Relaxed structures: P63/mmc Nb2GaC(0001) on I4/mcm TiSb2(112)

6 cells of Nb2GaC(0001) on 1 of TiSb2(112), with [1-100] along [11-1]; the film is strained by +2.3% and +0.7% in the plane and −1.4% along its normal. The learned potential PET-MAD placed the film on the substrate, for up to three pairs of terminations. DFT then relaxed up to 6 Å on each side of the interface, with the rest of the substrate held and the rest of the film rigid, and the same atoms of each slab alone.

The interface (12 C, 12 Ga, 24 Nb, 20 Sb and 10 Ti atoms), relaxed in r2SCAN+rVV10:
78
Lattice="5.5371 0 0 0 9.4434 0 0 0 38.4" pbc="T T F"
Sb 3.29 2.363 7.049
Sb 1.455 5.618 7.69
Sb 1.446 8.542 7.686
Ti 4.294 4.76 7.963
Ti 4.29 9.406 7.964
Sb 0.391 2.358 8.412
Sb 4.293 7.084 9.533
Ti 0.256 0.022 10.302
Sb 3.008 0.921 10.302
Sb 3.004 3.798 10.294
Ti 0.252 4.703 10.304
Sb 1.796 7.083 11.007
Sb 0.228 2.362 12.007
Ti 1.76 0 12.76
Ti 1.76 4.722 12.76
Sb 4.529 5.648 12.76
Sb 4.529 8.517 12.76
Sb 3.275 2.361 13.493
Sb 1.699 7.082 14.517
Sb 0.429 0.904 15.121
Sb 0.428 3.816 15.121
Ti 3.228 4.722 15.261
Ti 3.228 9.442 15.26
Sb 4.786 7.081 16.034
Sb 3.381 2.359 17.024
Ti 4.896 4.735 17.682
Ti 4.896 9.427 17.681
Sb 0.739 2.359 18.017
Sb 2.127 5.528 17.958
Sb 2.126 8.633 17.957
Nb 3.708 2.357 20.117
Nb 0.921 0.721 20.243
Nb 0.921 3.993 20.244
Nb 0.935 7.079 20.195
Nb 3.722 5.489 20.299
Nb 3.722 8.668 20.299
C 2.794 0.797 21.398
C 5.521 2.357 21.392
C 2.794 3.916 21.398
C 2.756 7.079 21.428
C 0.023 5.519 21.465
C 0.023 8.638 21.465
Nb 4.622 0.801 22.626
Nb 1.866 2.357 22.598
Nb 4.622 3.913 22.627
Nb 1.855 5.501 22.646
Nb 4.628 7.079 22.65
Nb 1.855 8.656 22.646
Ga 0.916 0.783 24.776
Ga 3.685 2.357 24.776
Ga 0.916 3.93 24.776
Ga 3.685 5.504 24.776
Ga 0.916 7.078 24.776
Ga 3.685 8.652 24.776
Nb 4.614 0.783 26.914
Nb 1.846 2.357 26.914
Nb 4.614 3.931 26.914
Nb 1.846 5.505 26.914
Nb 4.614 7.079 26.914
Nb 1.846 8.653 26.914
C 2.77 0.782 28.116
C 0.002 2.356 28.116
C 2.77 3.93 28.116
C 0.002 5.504 28.116
C 2.77 7.078 28.116
C 0.002 8.652 28.116
Nb 0.929 0.783 29.321
Nb 3.697 2.357 29.321
Nb 0.929 3.93 29.321
Nb 3.697 5.504 29.321
Nb 0.929 7.078 29.321
Nb 3.697 8.652 29.321
Ga 4.638 0.781 31.403
Ga 1.869 2.355 31.403
Ga 4.638 3.929 31.403
Ga 1.869 5.503 31.403
Ga 4.638 7.077 31.403
Ga 1.869 8.651 31.403

The strained slab of P63/mmc Nb2GaC(0001) alone (12 C, 12 Ga and 24 Nb atoms), relaxed in r2SCAN+rVV10:
48
Lattice="5.5371 0 0 0 9.4434 0 0 0 25.6" pbc="T T F"
Nb 0.933 0.778 7.228
Nb 3.701 2.352 7.228
Nb 0.933 3.926 7.228
Nb 3.701 5.5 7.228
Nb 0.933 7.074 7.228
Nb 3.701 8.648 7.228
C 2.772 0.778 8.339
C 0.004 2.352 8.339
C 2.773 3.926 8.339
C 0.004 5.5 8.339
C 2.772 7.074 8.339
C 0.004 8.648 8.339
Nb 4.615 0.778 9.567
Nb 1.847 2.352 9.567
Nb 4.615 3.926 9.567
Nb 1.847 5.5 9.567
Nb 4.615 7.074 9.567
Nb 1.847 8.648 9.567
Ga 0.914 0.778 11.723
Ga 3.683 2.352 11.723
Ga 0.914 3.926 11.723
Ga 3.683 5.5 11.723
Ga 0.914 7.074 11.723
Ga 3.683 8.648 11.723
Nb 4.612 0.779 13.86
Nb 1.844 2.353 13.86
Nb 4.612 3.927 13.86
Nb 1.844 5.501 13.86
Nb 4.612 7.075 13.86
Nb 1.844 8.649 13.86
C 2.768 0.778 15.062
C 5.536 2.352 15.062
C 2.768 3.926 15.062
C 5.536 5.5 15.062
C 2.768 7.074 15.062
C 5.536 8.648 15.062
Nb 0.926 0.779 16.268
Nb 3.695 2.352 16.268
Nb 0.926 3.926 16.268
Nb 3.695 5.5 16.268
Nb 0.926 7.074 16.268
Nb 3.695 8.648 16.268
Ga 4.636 0.777 18.349
Ga 1.867 2.351 18.349
Ga 4.636 3.925 18.349
Ga 1.867 5.499 18.349
Ga 4.636 7.073 18.349
Ga 1.867 8.646 18.349

The interface (12 C, 12 Ga, 24 Nb, 20 Sb and 10 Ti atoms), relaxed in r2SCAN+rVV10:
78
Lattice="5.5371 0 0 0 9.4434 0 0 0 38.4" pbc="T T F"
Sb 1.532 5.572 7.228
Sb 1.523 8.592 7.224
Ti 4.369 9.379 7.549
Ti 4.372 4.785 7.552
Sb 5.509 2.358 7.984
Sb 4.329 7.084 9.117
Ti 0.246 0.027 9.842
Sb 2.989 0.929 9.808
Sb 2.985 3.789 9.801
Ti 0.243 4.698 9.845
Sb 1.812 7.083 10.566
Sb 0.231 2.362 11.56
Ti 1.76 0 12.304
Ti 1.76 4.722 12.304
Sb 4.529 5.648 12.304
Sb 4.529 8.517 12.304
Sb 3.306 2.361 13.053
Sb 1.771 7.082 14.043
Sb 0.507 0.923 14.718
Sb 0.507 3.797 14.718
Ti 3.269 0.034 14.815
Ti 3.269 4.686 14.816
Sb 4.737 7.082 15.249
Sb 3.437 2.359 16.582
Ti 4.978 0.161 17.28
Ti 4.978 4.556 17.282
Sb 2.239 5.408 17.729
Sb 2.239 8.751 17.729
Sb 0.93 2.358 17.802
Sb 5.047 7.08 18.093
Nb 3.975 2.357 19.951
Nb 1.186 0.758 20.064
Nb 1.186 3.956 20.064
Nb 3.992 5.485 20.087
Nb 1.312 7.079 20.139
Nb 3.992 8.673 20.087
C 3.063 0.823 21.219
C 0.238 2.357 21.218
C 3.063 3.892 21.219
C 0.307 5.518 21.284
C 3.121 7.079 21.306
C 0.307 8.64 21.284
Nb 4.897 0.795 22.442
Nb 2.131 2.357 22.425
Nb 4.897 3.919 22.442
Nb 2.16 5.487 22.472
Nb 4.931 7.079 22.48
Nb 2.16 8.671 22.472
Ga 1.209 0.783 24.6
Ga 3.978 2.357 24.6
Ga 1.209 3.931 24.6
Ga 3.978 5.505 24.6
Ga 1.209 7.079 24.6
Ga 3.978 8.653 24.6
Nb 4.907 0.784 26.738
Nb 2.138 2.358 26.738
Nb 4.907 3.932 26.738
Nb 2.138 5.505 26.738
Nb 4.907 7.079 26.738
Nb 2.138 8.653 26.738
C 3.062 0.783 27.939
C 0.294 2.357 27.939
C 3.062 3.931 27.939
C 0.294 5.505 27.939
C 3.062 7.079 27.939
C 0.294 8.652 27.939
Nb 1.221 0.783 29.145
Nb 3.99 2.357 29.145
Nb 1.221 3.931 29.145
Nb 3.99 5.505 29.145
Nb 1.221 7.079 29.145
Nb 3.99 8.653 29.145
Ga 4.93 0.782 31.227
Ga 2.162 2.356 31.227
Ga 4.93 3.929 31.227
Ga 2.162 5.503 31.227
Ga 4.93 7.077 31.227
Ga 2.162 8.651 31.227

The interface (12 C, 12 Ga, 24 Nb, 20 Sb and 10 Ti atoms), relaxed in r2SCAN+rVV10:
78
Lattice="5.5371 0 0 0 9.4434 0 0 0 40.32" pbc="T T F"
Sb 1.684 4.616 7.41
Ti 4.495 4.641 7.778
Sb 0.044 2.223 8.146
Sb 4.509 7.08 9.086
Sb 2.996 0.853 9.921
Ti 0.26 0.048 9.966
Sb 3.052 3.728 10.047
Ti 0.27 4.645 10.063
Sb 1.841 7.092 10.513
Sb 0.253 2.337 11.732
Ti 1.77 4.754 12.436
Sb 4.502 8.521 12.401
Ti 1.743 9.414 12.438
Sb 4.536 5.654 12.459
Sb 3.306 2.361 13.187
Sb 1.707 7.122 14.155
Ti 3.269 0.063 14.859
Sb 0.49 3.813 14.886
Ti 3.229 4.738 14.878
Sb 0.525 0.947 14.973
Sb 4.739 7.168 15.623
Sb 3.382 2.4 16.775
Ti 4.639 4.834 17.195
Sb 1.87 5.769 17.261
Ti 4.706 0.044 17.412
Sb 2.022 8.704 17.451
Sb 5.123 7.533 19.508
Sb 0.245 1.657 19.569
Sb 3.351 4.231 19.631
Ti 0.521 4.763 19.626
Nb 1.995 1.539 21.837
Nb 2 7.774 21.811
Nb 4.732 9.375 21.771
Nb 4.774 3.109 21.877
Nb 4.725 6.16 21.88
Nb 1.959 4.676 21.976
C 1.053 9.374 22.928
C 3.838 1.51 23.016
C 3.812 7.803 23.011
C 1.07 3.045 23.064
C 3.841 4.638 23.126
C 1.04 6.269 23.054
Nb 0.133 1.477 24.227
Nb 0.12 7.83 24.208
Nb 2.89 9.377 24.199
Nb 2.911 3.055 24.277
Nb 0.14 4.652 24.285
Nb 2.897 6.257 24.271
Ga 1.964 1.506 26.39
Ga 4.732 3.08 26.39
Ga 1.964 4.654 26.39
Ga 4.732 6.228 26.39
Ga 1.964 7.802 26.39
Ga 4.732 9.376 26.39
Nb 0.125 1.507 28.527
Nb 2.893 3.081 28.527
Nb 0.125 4.655 28.527
Nb 2.893 6.229 28.527
Nb 0.125 7.803 28.527
Nb 2.893 9.376 28.527
C 3.817 1.506 29.729
C 1.049 3.08 29.729
C 3.817 4.654 29.729
C 1.049 6.228 29.729
C 3.817 7.802 29.729
C 1.049 9.375 29.729
Nb 1.976 1.506 30.934
Nb 4.745 3.08 30.934
Nb 1.976 4.654 30.934
Nb 4.745 6.228 30.934
Nb 1.976 7.802 30.934
Nb 4.745 9.376 30.934
Ga 0.148 1.505 33.016
Ga 2.917 3.079 33.016
Ga 0.148 4.652 33.016
Ga 2.917 6.226 33.016
Ga 0.148 7.8 33.016
Ga 2.917 9.374 33.016
